Relaxed crystal structures

CsLuO2 (R-3m), relaxed in r2SCAN+rVV10:
{"group": "R-3m", "cell": {"a": 3.446, "c": 20.323}, "sites": [["Cs", "3a", 0, 0, 0], ["Lu", "3b", 0, 0, 0.5], ["O", "6c", 0, 0, 0.221]]}

CsAuO2 (Cmcm), relaxed in r2SCAN+rVV10:
{"group": "Cmcm", "cell": {"a": 4.942, "b": 12.672, "c": 6.042}, "sites": [["Cs", "4c", 0, 0.6967, 0.25], ["Au", "4c", 0, -0.0024, 0.25], ["O", "8f", 0, 0.1042, 0.0046]]}

CsBiO2 (C2/c), relaxed in r2SCAN+rVV10:
{"group": "C2/c", "cell": {"a": 8.246, "b": 9.042, "c": 5.955, "beta": 122.41}, "sites": [["Cs", "4e", 0, 0.6391, 0.25], ["Bi", "4e", 0, 0.0917, 0.25], ["O", "8f", 0.1756, 0.0543, 0.7061]]}

CsAu2N (Fd-3m), relaxed in r2SCAN+rVV10:
{"group": "Fd-3m", "origin": 2, "cell": {"a": 9.356}, "sites": [["Cs", "8b", 0.375, 0.375, 0.375], ["Au", "16c", 0, 0, 0], ["N", "8a", 0.125, 0.125, 0.125]]}

CsIrO2 (R-3m), relaxed in r2SCAN+rVV10:
{"group": "R-3m", "cell": {"a": 3.359, "c": 18.179}, "sites": [["Cs", "3a", 0, 0, 0], ["Ir", "3b", 0, 0, 0.5], ["O", "6c", 0, 0, 0.2124]]}

CsLuO2 (I-42d), relaxed in r2SCAN+rVV10:
{"group": "I-42d", "cell": {"a": 6.277, "c": 8.966}, "sites": [["Cs", "4b", 0, 0, 0.5], ["Lu", "4a", 0, 0, 0], ["O", "8d", 0.1229, 0.25, 0.125]]}

CsLuO2 (P4/nmm), relaxed in r2SCAN+rVV10:
{"group": "P4/nmm", "origin": 2, "cell": {"a": 4.177, "c": 9.364}, "sites": [["Cs", "2c", 0.25, 0.25, 0.8706], ["Lu", "2c", 0.25, 0.25, 0.4141], ["O", "2b", 0.75, 0.25, 0.5], ["O", "2c", 0.25, 0.25, 0.2038]]}
